Relaxed point defects in P2S3 (P21/c)

Each is one defect in a periodic cell, named by the atoms that it adds and removes. Nearby atoms may have rearranged, and its site needn't be the most stable one. Unless it was free, the lattice is the bulk crystal's, which may come from another functional.

Cl in place of one S atom (ClP32S47, charge +1), loosely relaxed in r2SCAN+rVV10:
80
Lattice="-4.3182 0 -11.1581 0 -11.9927 0 -13.9834 0 0.1037" pbc="T T T"
S -8.607 -4.3 -10.733
Cl -15.854 -4.394 -10.573
P -13.327 -11.255 -10.473
P -6.347 -11.233 -10.527
S -4.397 -10.498 -10.085
S -11.384 -10.513 -10.032
S -4.865 -4.808 -9.903
S -11.691 -4.693 -9.902
P -6.336 -1.32 -9.505
P -13.321 -1.333 -9.424
P -9.712 -5.022 -9.336
S -14.576 -10.141 -9.183
S -7.593 -10.14 -9.22
P -16.958 -5.139 -9.1
S -9.395 -7.056 -8.891
S -16.461 -7.096 -8.759
S -4.374 -1.416 -8.731
S -11.362 -1.412 -8.647
P -6.257 -5.54 -8.381
P -13.082 -5.408 -8.429
P -3.805 -11.435 -8.301
P -10.805 -11.427 -8.23
S -12.575 -7.393 -8.002
S -5.644 -7.49 -7.939
S -7.543 -1.028 -7.79
S -14.535 -1.015 -7.719
S -9.327 -4.166 -7.451
S -16.445 -4.153 -7.375
P -14.174 -10.975 -7.294
P -7.175 -10.999 -7.343
P -10.625 -7.344 -7.191
P -3.717 -7.368 -7.103
S -5.174 -10.722 -6.8
S -12.184 -10.693 -6.744
S -12.524 -4.497 -6.624
S -5.661 -4.527 -6.641
P -10.592 -5.265 -6.166
P -3.735 -5.26 -6.141
S -8.234 -10.263 -5.921
S -15.262 -10.223 -5.899
S -3.057 -1.739 -5.196
S -10.049 -1.759 -5.108
P -14.709 -6.732 -4.868
P -7.675 -6.733 -4.905
S -12.771 -7.521 -4.491
S -5.712 -7.455 -4.466
S -6.127 -1.279 -4.321
S -13.116 -1.304 -4.247
P -7.675 -4.636 -3.915
P -14.614 -4.651 -3.849
P -4.132 -1.003 -3.778
P -11.124 -1.008 -3.706
S -8.9 -7.836 -3.599
S -1.959 -7.813 -3.645
S -10.761 -10.968 -3.296
S -3.753 -10.973 -3.345
S -12.632 -4.622 -3.112
S -5.714 -4.53 -3.134
P -14.493 -0.562 -2.767
P -7.492 -0.548 -2.82
P -12.121 -6.617 -2.717
P -5.135 -6.493 -2.679
S -13.943 -10.571 -2.369
S -6.918 -10.57 -2.398
S -8.874 -4.928 -2.195
S -1.817 -4.924 -2.221
S -3.716 -1.859 -1.902
P -1.497 -6.957 -1.779
S -10.712 -1.825 -1.799
P -8.492 -6.942 -1.734
P -4.955 -10.66 -1.629
P -11.978 -10.628 -1.601
S -13.477 -7.292 -1.182
S -6.498 -7.234 -1.193
S -13.901 -1.451 -0.955
S -6.901 -1.478 -1.03
P -4.95 -0.747 -0.6
P -11.958 -0.69 -0.531
S -2.55 -7.663 -0.337
S -9.572 -7.636 -0.301

Cl in place of one S atom (ClP32S47, charge -1), loosely relaxed in r2SCAN+rVV10:
80
Lattice="-4.3182 0 -11.1581 0 -11.9927 0 -13.9834 0 0.1037" pbc="T T T"
S -8.724 -4.292 -10.746
P -13.293 -11.26 -10.512
P -6.335 -11.279 -10.537
Cl -15.623 -3.172 -10.393
S -4.392 -10.545 -10.105
S -11.383 -10.412 -10.079
S -11.802 -4.657 -9.912
S -4.562 -4.987 -9.849
P -6.325 -1.376 -9.525
P -13.178 -1.333 -9.473
S -14.585 -10.182 -9.253
P -16.5 -5.479 -9.275
P -9.824 -5.009 -9.348
S -7.562 -10.179 -9.221
S -9.492 -7.039 -8.903
S -4.357 -1.492 -8.787
S -11.234 -1.28 -8.654
P -13.219 -5.402 -8.477
S -16.468 -7.456 -8.397
P -6.028 -5.498 -8.423
P -3.794 -11.516 -8.342
P -10.781 -11.268 -8.259
S -12.689 -7.382 -8.024
S -5.676 -7.474 -7.771
S -14.46 -1.06 -7.802
S -7.536 -1.077 -7.805
S -9.414 -4.168 -7.467
P -14.175 -11.024 -7.364
P -7.144 -11.05 -7.352
S -16.253 -4.458 -7.389
P -10.742 -7.314 -7.216
P -3.764 -7.496 -6.865
S -5.146 -10.794 -6.824
S -12.206 -10.629 -6.789
S -12.661 -4.477 -6.663
S -5.489 -4.516 -6.624
P -10.726 -5.23 -6.203
P -3.59 -5.331 -6.117
S -15.271 -10.306 -5.955
S -8.19 -10.3 -5.925
S -10.03 -1.705 -5.179
S -3.066 -1.737 -5.224
P -7.7 -6.715 -4.87
P -14.818 -6.72 -4.819
S -12.857 -7.477 -4.489
S -5.784 -7.473 -4.36
S -13.101 -1.253 -4.317
S -6.122 -1.284 -4.328
P -7.683 -4.62 -3.881
P -14.724 -4.648 -3.778
P -4.123 -0.984 -3.812
P -11.104 -0.934 -3.78
S -8.999 -7.781 -3.592
S -2.009 -7.825 -3.562
S -10.763 -10.884 -3.418
S -3.764 -10.941 -3.394
S -12.728 -4.591 -3.082
S -5.749 -4.554 -3.041
P -14.465 -0.545 -2.811
P -7.487 -0.531 -2.844
P -12.176 -6.577 -2.722
P -5.253 -6.533 -2.559
S -13.953 -10.539 -2.444
S -6.93 -10.544 -2.437
S -8.955 -4.865 -2.2
S -1.87 -4.956 -2.119
S -10.704 -1.785 -1.917
S -3.703 -1.81 -1.918
P -11.978 -10.601 -1.702
P -4.963 -10.617 -1.68
P -1.496 -6.987 -1.704
P -8.646 -6.886 -1.717
S -13.463 -7.305 -1.164
S -6.682 -7.238 -1.111
S -13.851 -1.438 -1.022
S -6.89 -1.434 -1.041
P -4.942 -0.692 -0.628
P -11.907 -0.64 -0.596
S -2.516 -7.718 -0.253
S -9.781 -7.543 -0.313

Cl in place of one S atom (ClP32S47, atomic moments summing to 0.6 μB), relaxed in r2SCAN+rVV10:
80
Lattice="-4.3182 0 -11.1581 0 -11.9927 0 -13.9834 0 0.1037" pbc="T T T"
S -8.71 -4.28 -10.749
P -6.337 -11.271 -10.531
P -13.297 -11.229 -10.514
Cl -15.714 -3.628 -10.421
S -4.383 -10.552 -10.098
S -11.373 -10.434 -10.065
S -4.615 -4.899 -9.865
S -11.793 -4.664 -9.916
P -6.339 -1.368 -9.521
P -13.239 -1.304 -9.484
P -9.808 -5.006 -9.354
S -14.585 -10.155 -9.242
S -7.561 -10.166 -9.215
P -16.62 -5.251 -9.155
S -9.477 -7.036 -8.918
S -4.371 -1.489 -8.77
S -11.291 -1.334 -8.683
S -16.394 -7.306 -8.485
P -13.189 -5.414 -8.469
P -6.057 -5.528 -8.409
P -3.794 -11.515 -8.327
P -10.791 -11.335 -8.258
S -12.663 -7.393 -8.035
S -5.607 -7.497 -7.844
S -7.539 -1.066 -7.799
S -14.491 -1.035 -7.796
S -9.407 -4.166 -7.47
P -14.182 -10.995 -7.353
P -7.146 -11.038 -7.346
S -16.295 -4.299 -7.298
P -10.716 -7.326 -7.225
P -3.691 -7.436 -6.945
S -5.144 -10.786 -6.814
S -12.203 -10.655 -6.787
S -12.639 -4.494 -6.656
S -5.535 -4.526 -6.628
P -10.701 -5.246 -6.2
P -3.629 -5.291 -6.083
S -15.274 -10.27 -5.946
S -8.194 -10.287 -5.923
S -10.039 -1.694 -5.192
S -3.061 -1.726 -5.224
P -7.682 -6.742 -4.879
P -14.814 -6.731 -4.807
S -12.854 -7.49 -4.497
S -5.758 -7.489 -4.368
S -13.114 -1.252 -4.327
S -6.12 -1.286 -4.331
P -7.674 -4.638 -3.906
P -14.713 -4.652 -3.783
P -11.12 -0.954 -3.787
P -4.124 -0.98 -3.809
S -8.983 -7.806 -3.603
S -1.994 -7.832 -3.54
S -10.762 -10.918 -3.354
S -3.763 -10.941 -3.396
S -12.71 -4.591 -3.113
S -5.745 -4.562 -3.054
P -14.484 -0.53 -2.831
P -7.478 -0.538 -2.837
P -12.157 -6.577 -2.744
P -5.239 -6.538 -2.563
S -13.939 -10.545 -2.401
S -6.929 -10.549 -2.433
S -8.949 -4.879 -2.228
S -1.853 -4.947 -2.119
S -10.712 -1.804 -1.911
S -3.698 -1.812 -1.921
P -4.96 -10.618 -1.68
P -1.475 -6.973 -1.692
P -8.636 -6.893 -1.734
P -11.971 -10.62 -1.641
S -13.436 -7.284 -1.164
S -6.674 -7.241 -1.12
S -13.892 -1.454 -1.041
S -6.879 -1.441 -1.037
P -11.948 -0.692 -0.609
P -4.932 -0.692 -0.625
S -9.78 -7.534 -0.323
S -2.487 -7.687 -0.228

Cl in place of one S atom (ClP32S47, charge +1), relaxed in HSE06:
80
Lattice="-4.3182 0 -11.1581 0 -11.9927 0 -13.9834 0 0.1037" pbc="T T T"
S -8.62 -4.296 -10.704
P -13.321 -11.259 -10.465
P -6.34 -11.238 -10.518
Cl -15.87 -4.398 -10.534
S -4.403 -10.513 -10.087
S -11.393 -10.524 -10.033
S -4.864 -4.802 -9.89
S -11.696 -4.689 -9.876
P -6.339 -1.301 -9.507
P -13.317 -1.31 -9.423
P -9.726 -5.013 -9.314
S -14.56 -10.142 -9.186
S -7.572 -10.139 -9.221
P -16.972 -5.136 -9.073
S -9.409 -7.03 -8.89
S -16.462 -7.08 -8.759
S -4.393 -1.401 -8.733
S -11.375 -1.397 -8.648
P -6.234 -5.529 -8.378
P -13.073 -5.402 -8.42
P -3.819 -11.435 -8.307
P -10.822 -11.423 -8.236
S -12.567 -7.376 -8.005
S -5.62 -7.469 -7.947
S -7.534 -1.011 -7.799
S -14.524 -0.995 -7.727
P -7.165 -10.998 -7.363
S -9.346 -4.161 -7.448
S -16.459 -4.141 -7.368
P -14.166 -10.973 -7.314
P -10.632 -7.318 -7.198
P -3.708 -7.337 -7.115
S -12.188 -10.69 -6.768
S -5.175 -10.72 -6.825
S -12.522 -4.504 -6.62
S -5.645 -4.529 -6.644
P -10.603 -5.265 -6.176
P -3.734 -5.255 -6.151
S -8.226 -10.269 -5.949
S -15.255 -10.226 -5.927
S -3.066 -1.736 -5.169
S -10.056 -1.758 -5.081
P -14.698 -6.729 -4.856
P -7.664 -6.731 -4.895
S -12.773 -7.511 -4.495
S -5.716 -7.44 -4.465
S -6.124 -1.281 -4.295
S -13.114 -1.311 -4.226
P -7.67 -4.66 -3.911
P -14.613 -4.675 -3.84
P -4.141 -1.005 -3.758
P -11.134 -1.012 -3.688
S -8.881 -7.839 -3.6
S -1.939 -7.818 -3.648
S -10.769 -10.992 -3.283
S -3.762 -10.993 -3.338
S -12.646 -4.638 -3.11
S -5.726 -4.549 -3.132
P -14.477 -0.567 -2.765
P -7.476 -0.549 -2.813
P -12.133 -6.621 -2.723
P -5.151 -6.499 -2.678
S -13.927 -10.59 -2.367
S -6.904 -10.583 -2.396
S -8.865 -4.952 -2.202
S -1.813 -4.949 -2.224
S -3.734 -1.86 -1.9
P -1.487 -6.965 -1.8
P -8.488 -6.949 -1.752
S -10.73 -1.824 -1.8
P -11.98 -10.652 -1.597
P -4.957 -10.682 -1.63
S -13.477 -7.3 -1.209
S -6.506 -7.237 -1.211
S -6.893 -1.465 -1.028
S -13.895 -1.442 -0.956
P -4.956 -0.742 -0.61
P -11.967 -0.691 -0.54
S -2.54 -7.665 -0.364
S -9.57 -7.64 -0.329

Cl in place of one S atom (ClP32S47, atomic moments summing to 0.6 μB), relaxed in HSE06:
80
Lattice="-4.3182 0 -11.1581 0 -11.9927 0 -13.9834 0 0.1037" pbc="T T T"
S -8.72 -4.281 -10.724
P -6.33 -11.276 -10.526
P -13.292 -11.231 -10.507
Cl -15.75 -3.628 -10.394
S -4.392 -10.561 -10.107
S -11.381 -10.453 -10.066
S -4.611 -4.906 -9.854
S -11.783 -4.674 -9.886
P -13.243 -1.284 -9.483
P -6.339 -1.343 -9.524
P -9.81 -4.999 -9.327
S -7.543 -10.164 -9.223
S -14.564 -10.144 -9.242
P -16.629 -5.261 -9.151
S -9.474 -7.011 -8.906
S -4.39 -1.465 -8.773
S -11.308 -1.326 -8.684
S -16.412 -7.281 -8.474
P -13.173 -5.407 -8.451
P -6.037 -5.522 -8.402
P -3.806 -11.507 -8.34
P -10.802 -11.341 -8.267
S -12.645 -7.374 -8.031
S -5.605 -7.474 -7.823
S -14.48 -1.009 -7.8
S -7.529 -1.04 -7.812
S -9.421 -4.158 -7.461
P -14.167 -10.986 -7.376
P -7.135 -11.033 -7.373
S -16.31 -4.308 -7.317
P -10.712 -7.3 -7.229
P -3.704 -7.418 -6.933
S -5.145 -10.781 -6.847
S -12.198 -10.65 -6.815
S -12.624 -4.499 -6.651
S -5.523 -4.538 -6.626
P -10.704 -5.247 -6.209
P -3.627 -5.291 -6.095
S -15.265 -10.269 -5.979
S -8.181 -10.294 -5.951
S -10.052 -1.694 -5.163
S -3.077 -1.727 -5.196
P -7.686 -6.738 -4.867
P -14.803 -6.722 -4.803
S -12.857 -7.475 -4.498
S -5.775 -7.473 -4.37
S -13.111 -1.255 -4.299
S -6.121 -1.285 -4.302
P -7.675 -4.661 -3.901
P -14.71 -4.669 -3.784
P -11.13 -0.961 -3.761
P -4.135 -0.986 -3.785
S -8.974 -7.805 -3.596
S -1.982 -7.824 -3.553
S -3.772 -10.965 -3.382
S -10.774 -10.942 -3.347
S -12.725 -4.606 -3.11
S -5.762 -4.579 -3.054
P -14.472 -0.534 -2.824
P -7.469 -0.541 -2.829
P -12.169 -6.579 -2.745
P -5.25 -6.54 -2.574
S -13.922 -10.561 -2.411
S -6.913 -10.566 -2.435
S -8.94 -4.905 -2.232
S -1.842 -4.967 -2.13
S -10.728 -1.81 -1.903
S -3.715 -1.816 -1.917
P -4.962 -10.643 -1.676
P -1.469 -6.976 -1.719
P -8.623 -6.903 -1.747
P -11.975 -10.641 -1.644
S -13.442 -7.288 -1.188
S -6.668 -7.233 -1.142
S -13.885 -1.439 -1.038
S -6.872 -1.43 -1.034
P -11.956 -0.694 -0.616
P -4.937 -0.692 -0.634
S -2.477 -7.69 -0.26
S -9.754 -7.555 -0.342

Cl in place of one S atom (ClP32S47, charge -1), loosely relaxed in HSE06:
80
Lattice="-4.3182 0 -11.1581 0 -11.9927 0 -13.9834 0 0.1037" pbc="T T T"
S -8.736 -4.287 -10.726
P -13.285 -11.264 -10.51
P -6.331 -11.288 -10.533
Cl -15.654 -3.101 -10.361
S -4.4 -10.559 -10.119
S -11.388 -10.43 -10.087
S -4.564 -5.002 -9.851
S -11.796 -4.657 -9.885
P -6.33 -1.355 -9.531
P -13.185 -1.317 -9.477
S -14.562 -10.174 -9.253
P -9.827 -4.997 -9.326
S -7.547 -10.176 -9.229
P -16.53 -5.473 -9.239
S -9.492 -7.007 -8.891
S -4.377 -1.48 -8.798
S -11.252 -1.268 -8.656
P -13.206 -5.383 -8.461
P -3.805 -11.52 -8.363
S -16.486 -7.438 -8.412
P -5.992 -5.496 -8.399
P -10.789 -11.27 -8.271
S -12.676 -7.35 -8.025
S -7.527 -1.05 -7.82
S -14.449 -1.032 -7.812
S -5.681 -7.461 -7.744
S -9.43 -4.154 -7.461
P -14.157 -11.014 -7.388
P -7.128 -11.045 -7.38
S -16.255 -4.453 -7.394
P -10.744 -7.285 -7.221
S -5.139 -10.798 -6.861
P -3.77 -7.474 -6.869
S -12.198 -10.616 -6.82
S -12.645 -4.478 -6.658
S -5.469 -4.516 -6.613
P -10.728 -5.229 -6.211
P -3.583 -5.326 -6.125
S -15.262 -10.311 -5.987
S -8.164 -10.305 -5.95
S -10.039 -1.697 -5.161
S -3.087 -1.744 -5.199
P -7.708 -6.711 -4.853
P -14.811 -6.71 -4.808
S -12.865 -7.461 -4.488
S -5.805 -7.459 -4.362
S -13.093 -1.258 -4.299
S -6.126 -1.285 -4.298
P -7.694 -4.643 -3.869
P -14.726 -4.664 -3.773
P -4.135 -0.994 -3.79
P -11.109 -0.943 -3.758
S -8.992 -7.786 -3.581
S -1.994 -7.82 -3.568
S -3.768 -10.973 -3.384
S -10.771 -10.914 -3.403
S -12.746 -4.602 -3.082
S -5.773 -4.571 -3.038
P -14.448 -0.555 -2.812
P -7.472 -0.535 -2.827
P -12.192 -6.576 -2.723
P -5.266 -6.536 -2.57
S -13.936 -10.562 -2.455
S -6.911 -10.561 -2.434
S -8.954 -4.895 -2.196
S -1.861 -4.976 -2.123
S -10.726 -1.81 -1.914
S -3.718 -1.818 -1.918
P -11.983 -10.635 -1.699
P -4.958 -10.644 -1.68
P -1.492 -6.988 -1.724
P -8.637 -6.899 -1.727
S -13.47 -7.304 -1.183
S -6.678 -7.23 -1.134
S -13.847 -1.433 -1.024
S -6.875 -1.423 -1.03
P -11.912 -0.665 -0.599
P -4.939 -0.691 -0.636
S -2.515 -7.723 -0.287
S -9.756 -7.568 -0.325

Br in place of one S atom (BrP32S47, atomic moments summing to 0.6 μB), relaxed in r2SCAN+rVV10:
80
Lattice="-4.3182 0 -11.1581 0 -11.9927 0 -13.9834 0 0.1037" pbc="T T T"
S -8.768 -4.294 -10.739
P -6.352 -11.294 -10.544
P -13.258 -11.199 -10.526
Br -15.544 -3.663 -10.502
S -4.401 -10.55 -10.139
S -11.33 -10.438 -10.041
S -4.654 -4.922 -9.855
S -11.834 -4.732 -9.862
P -6.324 -1.39 -9.534
P -13.226 -1.288 -9.53
P -9.836 -5.026 -9.324
S -7.57 -10.19 -9.222
S -14.556 -10.143 -9.243
P -16.686 -5.355 -9.117
S -9.459 -7.047 -8.869
S -4.347 -1.489 -8.803
S -11.291 -1.353 -8.7
S -16.47 -7.38 -8.465
P -3.78 -11.508 -8.378
P -13.202 -5.506 -8.393
P -6.103 -5.508 -8.388
P -10.767 -11.368 -8.242
S -12.625 -7.465 -7.946
S -5.686 -7.491 -7.832
S -14.492 -1.05 -7.843
S -7.508 -1.087 -7.803
P -7.131 -11.056 -7.354
P -14.178 -11.019 -7.368
S -9.434 -4.161 -7.45
S -16.327 -4.375 -7.287
P -10.671 -7.346 -7.159
S -5.124 -10.798 -6.851
P -3.779 -7.482 -6.918
S -12.198 -10.701 -6.784
S -12.647 -4.541 -6.607
S -5.56 -4.534 -6.602
P -10.692 -5.255 -6.159
P -3.668 -5.338 -6.056
S -15.28 -10.308 -5.96
S -8.163 -10.302 -5.921
S -3.075 -1.761 -5.232
S -10.023 -1.649 -5.222
P -14.739 -6.74 -4.809
P -7.731 -6.718 -4.85
S -12.786 -7.497 -4.44
S -5.801 -7.477 -4.381
S -13.102 -1.257 -4.345
S -6.124 -1.278 -4.332
P -7.698 -4.623 -3.86
P -14.675 -4.654 -3.792
P -4.123 -0.997 -3.816
P -11.111 -0.922 -3.816
S -1.967 -7.831 -3.574
S -8.995 -7.794 -3.548
S -3.742 -10.96 -3.402
S -10.781 -10.885 -3.377
S -12.692 -4.588 -3.068
S -5.742 -4.564 -3.068
P -14.482 -0.551 -2.852
P -7.473 -0.514 -2.839
P -12.143 -6.57 -2.671
P -5.212 -6.537 -2.596
S -13.962 -10.557 -2.432
S -6.9 -10.534 -2.428
S -8.927 -4.881 -2.154
S -1.851 -4.945 -2.148
S -10.698 -1.77 -1.94
S -3.697 -1.829 -1.928
P -11.997 -10.602 -1.665
P -4.929 -10.622 -1.683
P -1.493 -6.971 -1.712
P -8.592 -6.901 -1.68
S -13.465 -7.286 -1.133
S -6.612 -7.236 -1.119
S -13.878 -1.459 -1.058
S -6.876 -1.431 -1.044
P -11.943 -0.674 -0.63
P -4.921 -0.699 -0.635
S -2.533 -7.687 -0.267
S -9.7 -7.574 -0.257

Br in place of one S atom (BrP32S47, charge +1), loosely relaxed in r2SCAN+rVV10:
80
Lattice="-4.3182 0 -11.1581 0 -11.9927 0 -13.9834 0 0.1037" pbc="T T T"
S -15.766 -4.261 -10.698
S -8.637 -4.262 -10.736
P -13.403 -11.27 -10.465
P -6.283 -11.221 -10.474
S -11.462 -10.477 -10.094
Br -4.187 -10.459 -9.992
S -4.823 -4.761 -9.886
S -11.735 -4.662 -9.903
P -13.317 -1.343 -9.414
P -6.364 -1.326 -9.447
P -16.799 -5.016 -9.267
P -9.753 -4.982 -9.342
S -7.503 -10.122 -9.203
S -14.629 -10.169 -9.146
S -9.426 -7.013 -8.898
S -16.385 -7.03 -8.817
S -11.334 -1.375 -8.696
S -4.458 -1.607 -8.605
P -6.165 -5.502 -8.376
P -13.139 -5.362 -8.423
P -10.811 -11.374 -8.315
S -12.618 -7.347 -7.994
S -5.558 -7.463 -7.948
S -7.621 -1.047 -7.779
S -14.47 -1.038 -7.661
S -9.356 -4.136 -7.458
S -16.369 -4.162 -7.382
P -3.738 -0.03 -7.407
P -14.134 -10.983 -7.274
P -7.258 -11.033 -7.303
P -3.59 -7.354 -7.198
P -10.663 -7.292 -7.201
S -12.138 -10.654 -6.783
S -5.27 -10.741 -6.654
S -5.566 -4.563 -6.591
S -12.564 -4.447 -6.621
P -3.606 -5.276 -6.172
P -10.633 -5.218 -6.17
S -8.351 -10.217 -5.961
S -15.188 -10.233 -5.85
S -3.196 -1.411 -5.44
S -9.985 -1.698 -5.158
P -14.701 -6.696 -4.861
P -7.669 -6.723 -4.902
S -12.742 -7.419 -4.461
S -5.739 -7.499 -4.442
S -6.241 -1.234 -4.378
S -13.053 -1.259 -4.289
P -7.643 -4.654 -3.859
P -4.292 -0.793 -3.883
P -14.699 -4.63 -3.803
S -1.927 -7.825 -3.654
P -11.062 -0.977 -3.738
S -8.95 -7.806 -3.623
S -3.905 -10.805 -3.401
S -10.7 -10.951 -3.274
S -5.688 -4.604 -3.066
S -12.724 -4.528 -3.073
P -7.573 -0.586 -2.785
P -14.433 -0.526 -2.816
P -12.137 -6.499 -2.672
P -5.162 -6.591 -2.638
S -13.878 -10.552 -2.376
S -7.058 -10.594 -2.382
S -1.889 -4.972 -2.179
S -8.882 -4.941 -2.167
S -3.697 -1.77 -2.135
S -10.675 -1.865 -1.866
P -1.489 -6.999 -1.769
P -8.555 -6.972 -1.73
P -11.927 -10.66 -1.572
P -5.084 -10.63 -1.634
S -13.469 -7.262 -1.157
S -6.57 -7.294 -1.168
S -6.87 -1.542 -1.053
S -13.877 -1.472 -1.015
P -4.931 -0.763 -0.717
P -11.919 -0.761 -0.571
S -2.549 -7.758 -0.355
S -9.655 -7.698 -0.333

Br in place of one S atom (BrP32S47, charge -1), loosely relaxed in r2SCAN+rVV10:
80
Lattice="-4.3182 0 -11.1581 0 -11.9927 0 -13.9834 0 0.1037" pbc="T T T"
S -8.774 -4.318 -10.741
P -6.324 -11.376 -10.573
P -13.173 -11.273 -10.444
Br -15.009 -3.201 -10.309
S -4.365 -10.638 -10.199
S -11.375 -10.214 -10.043
S -11.865 -4.651 -9.931
S -4.809 -5.077 -9.844
P -6.299 -1.481 -9.591
S -14.583 -10.227 -9.267
P -16.751 -5.525 -9.279
P -9.898 -4.998 -9.337
P -12.847 -1.258 -9.257
S -7.509 -10.287 -9.207
S -4.303 -1.634 -8.943
S -9.528 -7.012 -8.827
P -3.687 -11.673 -8.495
S -16.602 -7.49 -8.475
P -13.299 -5.386 -8.493
S -10.949 -0.906 -8.378
P -6.213 -5.579 -8.344
P -10.744 -10.82 -8.131
S -12.725 -7.334 -7.994
S -7.418 -1.187 -7.813
S -5.798 -7.551 -7.72
S -14.265 -1.012 -7.683
S -9.504 -4.088 -7.479
P -7 -11.169 -7.363
S -16.419 -4.474 -7.443
P -14.183 -10.953 -7.334
P -10.79 -7.248 -7.15
S -4.976 -10.948 -6.923
P -3.857 -7.537 -6.883
S -12.28 -10.333 -6.711
S -12.744 -4.42 -6.693
S -5.627 -4.582 -6.573
P -10.806 -5.136 -6.195
P -3.696 -5.364 -6.121
S -15.42 -10.292 -6.008
S -7.97 -10.431 -5.878
S -3.173 -1.834 -5.272
S -9.826 -1.742 -5.082
P -7.756 -6.765 -4.858
P -14.86 -6.687 -4.815
S -12.89 -7.423 -4.496
S -12.96 -1.256 -4.434
S -5.843 -7.528 -4.341
S -6.178 -1.343 -4.232
P -7.735 -4.67 -3.882
P -10.996 -0.969 -3.762
P -4.151 -1.049 -3.821
P -14.79 -4.634 -3.73
S -9.052 -7.828 -3.567
S -2.043 -7.835 -3.587
S -3.763 -11.003 -3.433
S -10.656 -10.922 -3.384
S -12.793 -4.565 -3.036
S -5.796 -4.602 -3.046
P -14.409 -0.523 -3.029
P -12.223 -6.553 -2.706
P -7.459 -0.577 -2.676
S -13.892 -10.529 -2.602
P -5.295 -6.574 -2.553
S -6.888 -10.581 -2.345
S -9.001 -4.9 -2.192
S -1.94 -4.997 -2.086
S -3.64 -1.85 -1.944
S -10.718 -1.823 -1.873
P -11.967 -10.608 -1.744
P -4.885 -10.642 -1.678
P -1.552 -7.032 -1.707
P -8.683 -6.919 -1.697
S -13.513 -7.327 -1.163
S -13.927 -1.416 -1.191
S -6.715 -7.255 -1.091
S -6.762 -1.458 -0.89
P -12.002 -0.66 -0.656
P -4.799 -0.709 -0.6
S -2.567 -7.812 -0.278
S -9.81 -7.584 -0.289

Br in place of one S atom (BrP32S47, charge +1), relaxed in HSE06:
80
Lattice="-4.3182 0 -11.1581 0 -11.9927 0 -13.9834 0 0.1037" pbc="T T T"
Br -15.769 -4.308 -10.658
S -8.661 -4.295 -10.703
P -13.323 -11.251 -10.464
P -6.338 -11.245 -10.516
S -4.402 -10.517 -10.085
S -11.394 -10.52 -10.031
S -4.852 -4.781 -9.887
S -11.726 -4.706 -9.859
P -6.332 -1.306 -9.501
P -13.315 -1.304 -9.431
P -9.751 -5.017 -9.305
S -14.56 -10.141 -9.179
S -7.57 -10.144 -9.222
P -16.955 -5.124 -9.076
S -9.418 -7.03 -8.876
S -16.459 -7.077 -8.767
S -11.374 -1.4 -8.656
S -4.387 -1.4 -8.726
P -6.221 -5.509 -8.383
P -13.086 -5.426 -8.391
P -3.816 -11.434 -8.303
P -10.821 -11.428 -8.239
S -5.623 -7.456 -7.96
S -12.567 -7.395 -7.975
S -7.527 -1.013 -7.794
S -14.521 -1.001 -7.733
P -7.162 -10.999 -7.363
S -9.364 -4.157 -7.444
S -16.443 -4.147 -7.357
P -14.163 -10.981 -7.312
P -10.629 -7.319 -7.177
P -3.708 -7.339 -7.133
S -12.184 -10.7 -6.767
S -5.175 -10.718 -6.825
S -12.532 -4.513 -6.601
S -5.631 -4.527 -6.639
P -10.607 -5.264 -6.163
P -3.72 -5.263 -6.154
S -8.225 -10.267 -5.952
S -15.248 -10.241 -5.919
S -3.064 -1.737 -5.163
S -10.057 -1.743 -5.09
P -14.696 -6.738 -4.852
P -7.67 -6.733 -4.9
S -12.769 -7.506 -4.477
S -5.727 -7.448 -4.472
S -6.121 -1.284 -4.293
S -13.113 -1.305 -4.226
P -7.666 -4.668 -3.907
P -14.629 -4.681 -3.845
P -4.139 -1.005 -3.753
P -11.133 -0.997 -3.698
S -8.889 -7.844 -3.608
S -1.936 -7.829 -3.647
S -10.775 -10.977 -3.291
S -3.765 -10.992 -3.334
S -12.666 -4.627 -3.109
S -5.724 -4.564 -3.126
P -14.475 -0.565 -2.763
P -7.475 -0.551 -2.815
P -12.143 -6.604 -2.707
P -5.153 -6.518 -2.686
S -13.929 -10.587 -2.365
S -6.907 -10.584 -2.398
S -8.859 -4.966 -2.198
S -1.828 -4.954 -2.229
S -3.734 -1.86 -1.896
P -8.489 -6.968 -1.757
P -1.496 -6.967 -1.8
S -10.718 -1.804 -1.809
P -4.962 -10.683 -1.627
P -11.981 -10.643 -1.6
S -13.488 -7.289 -1.199
S -6.508 -7.255 -1.217
S -6.894 -1.466 -1.03
S -13.885 -1.439 -0.957
P -4.958 -0.742 -0.607
P -11.96 -0.679 -0.545
S -2.55 -7.669 -0.366
S -9.571 -7.668 -0.338
